Relaxed structures from a DFT study of In in place of Ga at the 180° domain wall on (10-10) in wurtzite GaN

They can include metastable forms and reference structures, such as a clean host or a free molecule. Learned potentials proposed many of the starting structures, and made any amorphous part.

The defect with the wall at one place (Ga107InN108), relaxed in r2SCAN+rVV10:
216
Lattice="10.3488 0 0 0 9.5308 0 0.0003 1.5883 24.8542" pbc="T T T"
N 2.861 2.294 0.971
Ga 4.839 2.294 0.981
N 8.034 2.294 0.969
Ga 10.014 2.294 0.977
N 2.861 5.472 0.971
Ga 4.839 5.472 0.981
N 8.034 5.472 0.97
Ga 10.013 5.473 0.977
N 2.861 8.648 0.972
Ga 4.84 8.649 0.981
N 8.034 8.648 0.971
Ga 10.014 8.648 0.979
Ga 2.233 0.706 1.849
Ga 7.407 0.706 1.848
Ga 2.233 3.883 1.847
Ga 7.406 3.883 1.846
Ga 2.233 7.06 1.849
Ga 7.407 7.06 1.849
N 0.292 0.706 1.861
N 5.467 0.706 1.866
N 0.293 3.883 1.856
N 5.466 3.883 1.864
N 0.292 7.06 1.862
N 5.466 7.06 1.866
N 2.868 0.706 3.692
Ga 4.813 0.706 3.701
N 8.042 0.707 3.691
Ga 9.988 0.707 3.696
N 2.869 3.883 3.689
Ga 4.813 3.883 3.699
N 8.041 3.883 3.688
Ga 9.987 3.883 3.688
N 2.868 7.06 3.692
Ga 4.813 7.06 3.701
N 8.042 7.06 3.692
Ga 9.988 7.06 3.696
N 0.282 2.299 4.596
Ga 2.231 2.296 4.602
N 5.455 2.296 4.608
Ga 7.404 2.296 4.602
N 0.281 5.468 4.596
Ga 2.231 5.47 4.602
N 5.455 5.471 4.608
Ga 7.404 5.471 4.602
N 0.282 8.649 4.6
Ga 2.231 8.649 4.605
N 5.455 8.649 4.61
Ga 7.405 8.649 4.604
N 2.868 2.298 6.438
Ga 4.815 2.296 6.442
N 8.04 2.298 6.438
Ga 9.988 2.303 6.427
N 2.868 5.469 6.438
Ga 4.815 5.47 6.442
N 8.04 5.469 6.438
Ga 9.988 5.463 6.427
N 2.866 8.649 6.442
Ga 4.814 8.649 6.444
N 8.042 8.649 6.44
Ga 9.991 8.649 6.433
N 0.279 0.719 7.326
Ga 7.402 0.708 7.35
N 0.279 7.048 7.326
Ga 7.402 7.059 7.35
Ga 2.226 0.711 7.35
N 5.454 0.708 7.356
N 0.279 3.883 7.355
Ga 2.228 3.883 7.356
N 5.452 3.883 7.362
Ga 7.401 3.883 7.356
Ga 2.226 7.056 7.35
N 5.454 7.059 7.356
N 2.87 0.72 9.184
Ga 4.812 0.716 9.19
N 8.036 0.705 9.188
Ga 9.99 0.72 9.155
N 2.862 3.883 9.193
Ga 4.814 3.883 9.198
N 8.041 3.883 9.191
Ga 9.99 3.883 9.191
N 2.87 7.047 9.184
Ga 9.99 7.046 9.155
Ga 4.812 7.051 9.19
N 8.036 7.061 9.188
N 0.324 8.649 9.962
N 0.271 2.292 10.112
Ga 2.219 2.296 10.106
N 5.454 2.296 10.115
Ga 7.398 2.295 10.101
N 0.271 5.474 10.112
Ga 2.22 5.471 10.106
N 5.454 5.47 10.115
Ga 7.398 5.472 10.101
Ga 2.25 8.649 10.077
N 5.417 8.649 10.105
Ga 7.358 8.649 10.081
N 2.881 2.307 11.938
N 8.042 2.292 11.941
N 2.88 5.46 11.938
N 8.042 5.474 11.941
N 2.847 8.649 11.944
N 7.888 8.649 11.938
Ga 4.812 2.305 11.958
Ga 9.986 2.321 11.963
Ga 9.986 5.445 11.963
Ga 4.812 5.461 11.957
Ga 4.801 8.649 11.961
In 9.993 8.649 11.963
Ga 2.243 3.883 12.835
N 5.448 3.883 12.847
Ga 7.423 3.883 12.832
Ga 7.371 7.043 12.834
Ga 7.371 10.254 12.834
N 0.323 0.835 12.917
N 0.267 3.883 12.852
N 0.323 6.933 12.916
Ga 2.28 7.037 12.856
N 5.399 7.052 12.858
N 5.398 10.245 12.858
Ga 2.28 10.26 12.856
Ga 0.339 3.883 14.795
N 2.319 3.883 14.78
Ga 5.522 3.883 14.791
N 7.502 3.883 14.775
Ga 0.369 7.037 14.831
N 2.349 7.062 14.802
Ga 5.503 7.058 14.8
N 7.487 7.057 14.774
N 2.349 10.236 14.802
Ga 5.504 10.24 14.8
N 7.487 10.24 14.774
Ga 0.369 10.26 14.831
Ga 8.124 8.649 15.648
Ga 2.955 2.303 15.672
N 4.894 2.302 15.685
Ga 8.124 2.294 15.66
N 10.064 2.306 15.703
Ga 2.955 5.464 15.672
N 4.894 5.465 15.685
Ga 8.124 5.473 15.66
N 10.064 5.461 15.703
Ga 2.962 8.649 15.68
N 4.899 8.649 15.688
N 10.071 8.649 15.673
Ga 0.368 2.301 17.531
N 2.315 2.298 17.514
Ga 5.545 2.296 17.52
N 7.489 2.295 17.505
Ga 0.368 5.465 17.531
N 2.315 5.469 17.514
Ga 5.544 5.47 17.52
N 7.489 5.471 17.505
Ga 0.367 8.649 17.518
N 2.313 8.649 17.516
Ga 5.55 8.649 17.52
N 7.495 8.649 17.499
Ga 2.953 3.883 18.428
N 4.901 3.883 18.429
Ga 8.125 3.883 18.42
N 10.073 3.883 18.44
Ga 2.951 7.059 18.424
N 4.902 7.06 18.425
Ga 8.127 7.06 18.417
N 10.076 7.06 18.427
Ga 2.952 10.238 18.424
N 4.902 10.237 18.425
Ga 8.127 10.237 18.417
N 10.076 10.237 18.427
Ga 0.363 3.883 20.271
N 2.313 3.883 20.263
Ga 5.538 3.883 20.264
N 7.487 3.883 20.257
Ga 0.363 7.061 20.263
N 2.313 7.059 20.259
Ga 5.538 7.06 20.262
N 7.487 7.06 20.254
Ga 0.363 10.236 20.263
N 2.313 10.238 20.259
Ga 5.538 10.237 20.261
N 7.487 10.237 20.253
Ga 2.955 2.294 21.167
N 4.901 2.294 21.174
Ga 8.129 2.294 21.163
N 10.074 2.293 21.176
Ga 2.955 5.472 21.168
N 4.9 5.472 21.174
Ga 8.129 5.472 21.163
N 10.074 5.473 21.176
Ga 2.955 8.649 21.165
N 4.901 8.649 21.173
Ga 8.129 8.649 21.162
N 10.074 8.649 21.174
Ga 0.362 2.293 23.017
N 2.302 2.294 23.002
Ga 5.536 2.294 23.017
N 7.476 2.294 22.999
Ga 0.362 5.472 23.017
N 2.302 5.472 23.002
Ga 5.536 5.472 23.017
N 7.476 5.472 22.999
Ga 0.362 8.649 23.016
N 2.302 8.649 23.001
Ga 5.536 8.649 23.016
N 7.476 8.649 22.998
Ga 2.929 3.883 23.885
N 4.909 3.883 23.894
Ga 8.103 3.883 23.882
N 10.082 3.883 23.891
Ga 2.93 7.061 23.885
N 4.909 7.06 23.894
Ga 8.103 7.061 23.883
N 10.082 7.061 23.892
Ga 2.93 10.237 23.886
N 4.909 10.237 23.895
Ga 8.104 10.237 23.884
N 10.082 10.236 23.894

The defect with the wall at one place (Ga107InN108), relaxed in r2SCAN+rVV10:
216
Lattice="10.3488 0 0 0 9.5308 0 0.0003 1.5883 24.8542" pbc="T T T"
N 2.861 2.294 0.97
Ga 4.84 2.294 0.98
N 8.034 2.294 0.97
Ga 10.014 2.294 0.977
N 2.861 5.473 0.97
Ga 4.84 5.472 0.98
N 8.034 5.472 0.97
Ga 10.013 5.473 0.978
N 2.861 8.649 0.972
Ga 4.84 8.649 0.981
N 8.035 8.649 0.971
Ga 10.014 8.649 0.98
Ga 2.233 0.706 1.849
Ga 7.407 0.706 1.849
Ga 2.233 3.883 1.846
Ga 7.407 3.883 1.847
Ga 2.233 7.06 1.849
Ga 7.407 7.06 1.849
N 0.293 0.707 1.862
N 5.467 0.706 1.865
N 0.293 3.883 1.857
N 5.467 3.883 1.863
N 0.293 7.06 1.862
N 5.467 7.06 1.865
N 2.869 0.706 3.692
Ga 4.815 0.706 3.7
N 8.044 0.707 3.692
Ga 9.989 0.707 3.696
N 2.87 3.883 3.688
Ga 4.814 3.883 3.698
N 8.043 3.883 3.689
Ga 9.988 3.883 3.689
N 2.869 7.06 3.692
Ga 4.814 7.06 3.701
N 8.043 7.06 3.692
Ga 9.989 7.059 3.696
N 0.283 2.299 4.597
Ga 2.233 2.296 4.602
N 5.457 2.296 4.607
Ga 7.406 2.296 4.604
N 0.283 5.467 4.597
Ga 2.233 5.47 4.602
N 5.457 5.471 4.608
Ga 7.406 5.471 4.604
N 0.283 8.649 4.601
Ga 2.233 8.649 4.605
N 5.457 8.649 4.609
Ga 7.407 8.649 4.605
N 2.87 2.298 6.437
Ga 4.818 2.297 6.441
N 8.042 2.298 6.439
Ga 9.99 2.304 6.427
N 2.87 5.469 6.437
Ga 4.818 5.47 6.441
N 8.042 5.469 6.44
Ga 9.99 5.463 6.427
N 2.868 8.649 6.442
Ga 4.817 8.649 6.444
N 8.044 8.649 6.441
Ga 9.993 8.649 6.433
N 0.282 0.719 7.327
N 0.282 7.047 7.327
Ga 2.23 0.711 7.351
N 5.457 0.708 7.356
Ga 7.405 0.708 7.353
N 0.281 3.883 7.357
Ga 2.231 3.883 7.357
N 5.455 3.883 7.361
Ga 7.404 3.883 7.36
Ga 2.23 7.056 7.351
N 5.457 7.059 7.356
Ga 7.405 7.059 7.353
N 2.873 0.72 9.184
Ga 4.815 0.716 9.188
N 8.04 0.705 9.192
Ga 9.992 0.721 9.153
N 2.866 3.883 9.193
Ga 4.816 3.883 9.196
N 8.044 3.883 9.195
Ga 9.992 3.883 9.193
N 2.873 7.046 9.184
Ga 9.992 7.045 9.153
Ga 4.815 7.05 9.188
N 8.039 7.062 9.192
N 0.33 8.648 9.959
N 0.275 2.291 10.115
Ga 2.227 2.296 10.111
N 5.458 2.296 10.114
Ga 7.406 2.294 10.111
N 0.275 5.475 10.115
Ga 2.227 5.47 10.111
N 5.458 5.47 10.114
Ga 7.406 5.472 10.112
Ga 2.258 8.649 10.081
N 5.42 8.649 10.102
Ga 7.364 8.649 10.091
N 2.875 2.306 11.942
Ga 4.816 2.304 11.948
N 2.875 5.46 11.942
Ga 4.816 5.462 11.949
N 2.842 8.649 11.949
N 7.885 8.649 11.947
N 8.039 2.292 11.95
Ga 9.992 2.319 11.96
Ga 9.992 5.447 11.96
N 8.039 5.474 11.95
Ga 4.808 8.649 11.953
In 9.997 8.649 11.951
N 0.28 3.883 12.882
Ga 2.223 3.883 12.863
N 5.457 3.883 12.873
Ga 7.4 3.883 12.863
Ga 2.255 7.036 12.879
Ga 7.358 7.045 12.871
N 5.419 7.051 12.877
N 5.419 10.246 12.877
Ga 2.256 10.261 12.879
Ga 7.358 10.252 12.871
N 0.332 0.83 12.952
N 0.331 6.936 12.953
N 2.874 3.883 14.703
Ga 4.817 3.883 14.717
N 8.053 3.883 14.699
Ga 9.995 3.883 14.727
N 2.882 7.058 14.72
Ga 4.816 7.058 14.73
N 8.049 7.058 14.697
N 2.882 10.24 14.72
Ga 4.816 10.24 14.73
N 8.049 10.24 14.697
Ga 9.992 7.037 14.754
Ga 9.993 10.261 14.753
N 0.267 2.31 15.633
Ga 2.246 2.299 15.599
N 5.447 2.298 15.601
Ga 7.424 2.298 15.59
N 0.267 5.456 15.633
Ga 2.246 5.468 15.599
N 5.447 5.468 15.601
Ga 7.424 5.469 15.59
N 0.265 8.649 15.603
Ga 2.246 8.649 15.592
N 5.451 8.649 15.598
Ga 7.428 8.649 15.586
N 2.325 2.296 17.541
Ga 5.517 2.296 17.544
N 7.497 2.295 17.532
N 2.325 5.47 17.541
Ga 5.517 5.471 17.544
N 7.497 5.471 17.532
Ga 0.342 8.649 17.548
N 2.32 8.649 17.535
Ga 5.52 8.649 17.541
N 7.5 8.649 17.529
Ga 0.345 2.301 17.564
Ga 0.346 5.465 17.564
Ga 2.953 3.883 18.418
N 4.892 3.883 18.43
Ga 8.123 3.883 18.413
N 10.062 3.883 18.448
Ga 2.951 7.061 18.412
N 4.891 7.061 18.427
Ga 8.125 7.06 18.41
N 10.065 7.061 18.434
Ga 2.951 10.236 18.412
N 4.891 10.236 18.426
Ga 8.125 10.237 18.41
N 10.065 10.237 18.433
Ga 0.366 3.883 20.279
N 2.313 3.883 20.261
Ga 5.54 3.883 20.269
N 7.486 3.883 20.257
Ga 0.366 7.061 20.27
N 2.313 7.061 20.257
Ga 5.54 7.06 20.266
N 7.486 7.06 20.254
Ga 0.366 10.236 20.27
N 2.313 10.237 20.256
Ga 5.54 10.237 20.265
N 7.487 10.237 20.253
Ga 2.953 2.294 21.163
N 4.899 2.294 21.172
Ga 8.127 2.294 21.162
N 10.073 2.292 21.177
Ga 2.953 5.473 21.163
N 4.899 5.473 21.172
Ga 8.127 5.472 21.162
N 10.073 5.474 21.177
Ga 2.953 8.649 21.162
N 4.899 8.649 21.172
Ga 8.127 8.649 21.16
N 10.073 8.649 21.175
Ga 0.362 2.293 23.019
N 2.302 2.294 23.001
Ga 5.537 2.294 23.016
N 7.476 2.294 22.999
Ga 0.362 5.473 23.019
N 2.302 5.472 23.001
Ga 5.536 5.472 23.016
N 7.476 5.472 22.999
Ga 0.362 8.649 23.017
N 2.302 8.649 23
Ga 5.536 8.649 23.016
N 7.476 8.649 22.998
Ga 2.929 3.883 23.883
N 4.909 3.883 23.892
Ga 8.103 3.883 23.882
N 10.082 3.883 23.892
Ga 2.93 7.061 23.884
N 4.909 7.061 23.893
Ga 8.103 7.061 23.883
N 10.082 7.061 23.893
Ga 2.93 10.237 23.884
N 4.909 10.237 23.893
Ga 8.103 10.237 23.884
N 10.082 10.236 23.894
